Relaxed point defects in Co6AlSi (P4/mmm)

Each is one defect in a periodic cell, named by the atoms that it adds and removes. Nearby atoms may have rearranged, and its site needn't be the most stable one. Unless it was free, the lattice is the bulk crystal's, which may come from another functional.

As in place of one Co atom (Al8AsCo47Si8, net moment 69.8 μB), relaxed in r2SCAN:
64
Lattice="0 7.908 -5.6139 7.908 0 -5.6139 0 -7.908 -5.6139" pbc="T T T"
Co 5.935 -1.975 -14.033
Al 7.87 -0.024 -14.033
Co 5.945 1.979 -14.033
Co 7.897 -5.927 -12.59
Co 5.938 -3.953 -12.58
Co 3.957 -1.976 -12.581
Co 1.979 -0.012 -12.59
Co 5.932 0.003 -12.58
Co 3.972 1.977 -12.591
Co 5.936 3.955 -12.581
Si 5.934 -5.929 -11.226
Co 3.961 -3.952 -11.222
Si 1.981 -1.975 -11.226
Si 5.935 -1.975 -11.226
Co 3.957 0 -11.231
Si 5.935 1.979 -11.226
Si 5.935 5.933 -11.226
Co 5.936 -3.953 -9.871
Co 3.957 -1.978 -9.873
Co 1.978 0.017 -9.874
Co 5.934 0.004 -9.871
Co 3.942 1.977 -9.874
Co 7.897 1.981 -9.862
Co 5.938 3.955 -9.873
Co 1.981 -5.929 -8.418
Al 3.965 -3.96 -8.42
Al 0.012 -3.946 -8.419
Al 7.887 -3.91 -8.419
Co 1.981 -1.965 -8.419
Co 5.935 -1.975 -8.419
Al 3.983 -0.039 -8.419
Al 7.906 0.011 -8.419
As 1.98 1.979 -8.42
Co 5.925 1.979 -8.419
Al 4 3.981 -8.419
Co 1.981 5.924 -8.419
Al 3.95 7.904 -8.419
Co 1.983 -3.937 -6.977
Co 0.005 -1.974 -6.967
Co 3.957 -1.978 -6.966
Co 1.978 0.017 -6.965
Co 5.934 0.004 -6.967
Co 0.019 1.981 -6.965
Co 3.942 1.977 -6.966
Co 1.983 3.941 -6.966
Co 0.005 5.936 -6.966
Si 1.981 -5.929 -5.711
Co 3.961 -3.952 -5.617
Co 0.005 -3.949 -5.617
Si 1.981 -1.975 -5.612
Co 0.001 0.003 -5.608
Co 3.957 0 -5.608
Co 0.005 3.959 -5.608
Si 1.981 1.979 -5.514
Co 0.019 -5.927 -4.26
Co 1.983 -3.967 -4.26
Co 0.005 -1.972 -4.259
Co 3.957 -1.975 -4.258
Co 5.932 0.003 -4.259
Co 0.005 5.934 -4.257
Co 1.979 -0.012 -4.248
Co 3.972 1.977 -4.248
Co 1.983 3.97 -4.248
Co 0.001 0.003 -0.003

As in place of one Al atom (Al7AsCo48Si8, net moment 72.5 μB), relaxed in r2SCAN:
64
Lattice="0 7.908 -5.6139 7.908 0 -5.6139 0 -7.908 -5.6139" pbc="T T T"
Co 5.968 0 -15.455
Al 3.964 0.002 -14.033
Co 5.935 -3.959 -12.578
Co 3.951 -1.974 -12.578
Co 1.984 0.005 -12.584
Co 5.959 0.002 -12.614
Co 3.952 1.979 -12.578
Co 5.935 3.962 -12.578
Si 5.938 -5.932 -11.221
Co 3.958 -3.952 -11.227
Si 1.977 -1.971 -11.221
Si 5.95 -1.96 -11.232
Co 3.957 0.003 -11.227
Si 1.975 1.973 -11.218
Si 5.949 1.965 -11.232
Co 3.958 3.956 -11.227
Si 5.941 5.939 -11.218
Co 5.936 -3.947 -9.875
Co 3.962 -1.974 -9.875
Co 5.923 0.002 -9.864
Co 3.965 1.98 -9.873
Co 5.934 3.949 -9.873
Co 0.002 -1.942 -9.841
Co 1.948 0.004 -9.841
Co 0.006 1.946 -9.841
Co 5.882 -5.876 -8.417
Al 3.958 -3.951 -8.42
Al 0.003 -3.945 -8.419
Co 2.034 -2.028 -8.417
Co 5.934 -1.976 -8.428
As 0.004 0.002 -8.41
Al 3.951 0.002 -8.419
Co 2.037 2.035 -8.416
Co 5.94 1.974 -8.422
Al 0.004 3.949 -8.419
Al 3.958 3.956 -8.418
Co 5.88 5.878 -8.416
Co 0.007 -5.926 -6.97
Co 1.981 -3.957 -6.965
Co 0.003 -1.95 -7
Co 3.964 -1.975 -6.965
Co 1.956 0.003 -7
Co 5.932 -0.001 -6.97
Co 0.004 1.955 -7
Co 3.965 1.979 -6.965
Co 1.98 3.963 -6.965
Co 0.001 5.931 -6.97
Co 0.005 -3.953 -5.613
Si 1.967 -1.961 -5.618
Co 0.004 0.002 -5.555
Co 3.959 0.001 -5.613
Si 1.966 1.964 -5.619
Co 0.003 3.957 -5.613
Co 1.981 -3.945 -4.259
Co 0.004 -1.987 -4.25
Co 3.951 -1.975 -4.26
Co 1.993 0.002 -4.25
Co 0.004 1.992 -4.25
Co 3.954 1.978 -4.261
Co 1.98 3.952 -4.261
Co 1.976 -1.97 -2.808
Al 0.005 0.003 -2.814
Co 1.982 1.98 -2.814
Co 0.004 0.002 -0.056

As in place of one Si atom (Al8AsCo48Si7, net moment 72.7 μB), relaxed in r2SCAN:
64
Lattice="0 7.908 -5.6139 7.908 0 -5.6139 0 -7.908 -5.6139" pbc="T T T"
Co 5.935 -1.975 -14.032
Al 3.956 0.004 -14.031
Co 5.935 1.979 -14.033
Co 7.901 -5.929 -12.589
Co 5.931 -3.951 -12.587
Co 3.959 -1.979 -12.587
Co 1.98 -0.008 -12.589
Co 5.939 0.001 -12.587
Co 3.969 1.98 -12.589
Co 7.906 1.979 -12.582
Co 5.938 3.957 -12.587
Si 5.936 -5.929 -11.226
Co 3.958 -3.952 -11.226
Co 7.883 -3.923 -11.226
Si 1.981 -1.974 -11.226
Si 5.935 -1.975 -11.226
Co 3.987 -0.026 -11.226
As 1.981 1.979 -11.226
Si 5.934 1.98 -11.226
Co 3.987 3.986 -11.226
Si 5.935 5.933 -11.226
Co 7.883 7.881 -11.226
Co 7.901 -5.929 -9.863
Co 5.931 -3.951 -9.865
Co 3.959 -1.979 -9.865
Co 1.98 -0.008 -9.863
Co 5.939 0.001 -9.866
Co 3.969 1.98 -9.863
Co 7.906 1.979 -9.87
Co 5.938 3.957 -9.865
Al 0.006 -3.954 -8.417
Al 3.958 -3.951 -8.417
Co 1.981 -1.975 -8.419
Co 5.935 -1.975 -8.42
Al 0.003 0.002 -8.422
Al 3.956 0.004 -8.422
Co 1.981 1.979 -8.358
Co 5.935 1.979 -8.419
Al 0.006 3.954 -8.422
Al 3.958 3.957 -8.422
Co 1.981 5.933 -8.419
Co 1.982 -3.941 -6.975
Co 0.003 -1.971 -6.973
Co 3.959 -1.972 -6.974
Co 1.98 -0.004 -6.969
Co 5.932 0.001 -6.974
Co 3.964 1.98 -6.969
Co 1.982 3.962 -6.969
Co 0.003 5.93 -6.974
Si 1.981 -1.976 -5.612
Co 0.004 0.002 -5.612
Co 3.958 0.002 -5.612
Si 1.981 1.979 -5.612
Co 0.004 3.956 -5.612
Co 0.003 -1.971 -4.252
Co 3.959 -1.972 -4.251
Co 1.98 -0.004 -4.256
Co 5.932 0.001 -4.251
Co 3.964 1.98 -4.256
Co 1.982 3.962 -4.256
Co 0.003 5.93 -4.251
Co 1.981 -3.941 -4.25
Co 1.981 1.979 -2.866
Al 0.003 0.002 -2.803

P in place of one Co atom (Al8Co47PSi8, net moment 69.4 μB), relaxed in r2SCAN:
64
Lattice="0 7.908 -5.6139 7.908 0 -5.6139 0 -7.908 -5.6139" pbc="T T T"
Co 5.936 -1.973 -14.035
Co 5.936 1.973 -14.035
Co 5.935 -3.951 -12.593
Co 3.957 -1.973 -12.593
Co 5.927 0 -12.586
Co 3.957 1.973 -12.593
Co 5.935 3.951 -12.593
Co 1.921 0 -12.542
Si 5.931 -1.977 -11.228
Co 3.944 0 -11.228
Si 5.931 1.977 -11.228
Co 5.935 -3.951 -9.863
Co 3.957 -1.973 -9.863
Co 1.921 0 -9.913
Co 5.927 0 -9.869
Co 3.957 1.973 -9.863
Co 5.935 3.951 -9.863
Al 3.954 -3.954 -8.421
Co 1.973 -1.973 -8.421
Co 5.936 -1.973 -8.421
Al 0 0 -8.388
Al 3.954 0 -8.421
Co 1.973 1.973 -8.421
Co 5.936 1.973 -8.421
Al 3.954 3.954 -8.421
Co 1.973 -3.951 -6.979
Co 0 -1.981 -6.973
Co 3.951 -1.973 -6.979
Co 1.981 0 -6.973
Co 0 1.981 -6.973
Co 3.951 1.973 -6.979
Co 1.973 3.951 -6.979
Co 0 -5.987 -6.928
Co 5.987 0 -6.928
Co 0 5.987 -6.928
Si 2.025 -5.883 -5.614
Co 0 -3.964 -5.614
Co 3.954 -3.954 -5.614
Si 1.977 -1.977 -5.614
Si 5.883 -2.025 -5.614
Co 0 0 -5.614
Co 3.964 0 -5.614
Si 1.977 1.977 -5.614
Si 5.883 2.025 -5.614
Co 0 3.964 -5.614
Co 3.954 3.954 -5.614
Si 2.025 5.883 -5.614
Co 0 -5.987 -4.299
Co 0 -1.981 -4.255
Co 1.981 0 -4.255
Co 5.987 0 -4.299
Co 0 1.981 -4.255
Co 0 5.987 -4.299
Co 1.973 -3.951 -4.249
Co 3.951 -1.973 -4.249
Co 3.951 1.973 -4.249
Co 1.973 3.951 -4.249
Al 0 -3.954 -2.807
Co 1.973 -1.973 -2.807
Al 0 0 -2.84
Al 3.954 0 -2.807
Co 1.973 1.973 -2.807
Al 0 3.954 -2.807
P 0 0 0

P in place of one Al atom (Al7Co48PSi8, net moment 73.1 μB), relaxed in r2SCAN:
64
Lattice="0 7.908 -5.6139 7.908 0 -5.6139 0 -7.908 -5.6139" pbc="T T T"
Co 6.009 0 -15.416
Al 3.969 0.001 -14.033
Co 6.01 0 -12.651
Co 5.938 -3.962 -12.579
Co 3.948 -1.972 -12.579
Co 1.986 0.005 -12.576
Co 3.95 1.976 -12.577
Co 5.939 3.964 -12.577
Si 5.944 -5.938 -11.208
Co 3.958 -3.952 -11.225
Si 1.972 -1.965 -11.208
Si 5.947 -1.963 -11.248
Co 3.958 0.002 -11.227
Si 1.969 1.967 -11.204
Si 5.944 1.97 -11.245
Co 3.958 3.956 -11.227
Si 5.947 5.945 -11.205
Co 5.938 -3.944 -9.876
Co 3.966 -1.971 -9.876
Co 5.93 0 -9.877
Co 3.968 1.976 -9.874
Co 5.937 3.946 -9.874
Co 0.002 -1.9 -9.801
Co 1.905 0.004 -9.801
Co 0.006 1.904 -9.801
Co 1.984 -5.926 -8.419
Co 5.879 -5.873 -8.419
Al 3.958 -3.951 -8.419
Al 0.003 -3.941 -8.419
Co 2.037 -2.031 -8.419
Co 5.933 -1.977 -8.419
P 0.003 0.002 -8.419
Al 3.947 0.002 -8.419
Co 2.04 2.039 -8.419
Co 5.944 1.97 -8.419
Al 0.004 3.945 -8.419
Al 3.957 3.955 -8.419
Co 5.876 5.874 -8.419
Co 0.007 -5.923 -6.962
Co 1.977 -3.959 -6.963
Co 3.965 -1.971 -6.963
Co 0.002 -1.9 -7.037
Co 1.905 0.004 -7.038
Co 5.93 0 -6.962
Co 0.006 1.904 -7.037
Co 3.968 1.976 -6.964
Co 1.978 3.966 -6.964
Co 0.002 5.928 -6.962
Co 0.004 -3.952 -5.613
Si 1.972 -1.965 -5.631
Co 0.004 0.002 -5.561
Co 3.958 0.002 -5.612
Si 1.969 1.967 -5.635
Co 0.004 3.957 -5.612
Co 1.978 -3.942 -4.261
Co 0.002 -1.98 -4.263
Co 3.948 -1.973 -4.26
Co 1.987 0.005 -4.263
Co 0.007 1.985 -4.263
Co 3.95 1.976 -4.261
Co 1.978 3.949 -4.262
Co 1.972 -1.966 -2.805
Al 0.005 0.003 -2.806
Co 0.004 0.002 -0.05

P in place of one Si atom (Al8Co48PSi7, net moment 72.6 μB), relaxed in r2SCAN:
64
Lattice="0 7.908 -5.6139 7.908 0 -5.6139 0 -7.908 -5.6139" pbc="T T T"
Co 5.935 -1.975 -14.033
Co 5.935 1.979 -14.033
Co 5.932 -3.955 -12.59
Co 3.957 -1.976 -12.589
Co 1.981 0.046 -12.559
Co 5.937 0.006 -12.59
Co 3.914 1.98 -12.559
Co 7.899 1.978 -12.581
Co 5.936 3.955 -12.589
Si 5.956 -5.929 -11.226
Co 3.959 -3.951 -11.226
Co 7.883 -3.924 -11.226
Si 1.982 -1.953 -11.226
Si 5.935 -1.975 -11.226
Co 3.987 -0.025 -11.226
P 1.981 1.979 -11.226
Si 5.914 1.979 -11.226
Co 3.986 3.986 -11.226
Si 5.935 5.933 -11.226
Co 7.884 7.88 -11.226
Co 5.932 -3.955 -9.862
Co 3.957 -1.976 -9.864
Co 1.981 0.046 -9.893
Co 5.938 0.006 -9.862
Co 3.914 1.98 -9.894
Co 7.899 1.978 -9.872
Co 5.936 3.955 -9.864
Al 3.953 -7.893 -8.411
Al 0.009 -3.965 -8.411
Al 3.949 -3.952 -8.411
Co 1.981 -1.975 -8.419
Co 5.935 -1.975 -8.42
Al 0.012 0.003 -8.428
Al 3.953 0.015 -8.428
Co 5.935 1.979 -8.419
Al 0.009 3.943 -8.428
Al 3.949 3.956 -8.428
Co 1.981 5.933 -8.419
Co 1.981 1.979 -8.346
Co 0.005 -1.974 -6.975
Co 3.954 -1.972 -6.976
Co 1.981 -0.01 -6.967
Co 5.934 0.003 -6.975
Co 3.97 1.98 -6.967
Co 1.981 3.969 -6.967
Co 0.007 5.931 -6.976
Co 0.048 -5.93 -6.945
Co 1.981 -3.996 -6.945
Si 1.98 -1.996 -5.612
Co 0.003 0.001 -5.612
Co 3.959 0.002 -5.612
Si 1.981 1.979 -5.613
Co 0.003 3.957 -5.612
Co 0.048 -5.93 -4.28
Co 1.981 -3.996 -4.28
Co 1.981 -0.01 -4.258
Co 3.97 1.98 -4.258
Co 1.981 3.969 -4.258
Co 0.005 -1.974 -4.25
Co 3.954 -1.972 -4.249
Co 5.934 0.003 -4.25
Co 0.007 5.931 -4.249
Co 1.981 1.979 -2.879
Al 0.012 0.003 -2.797
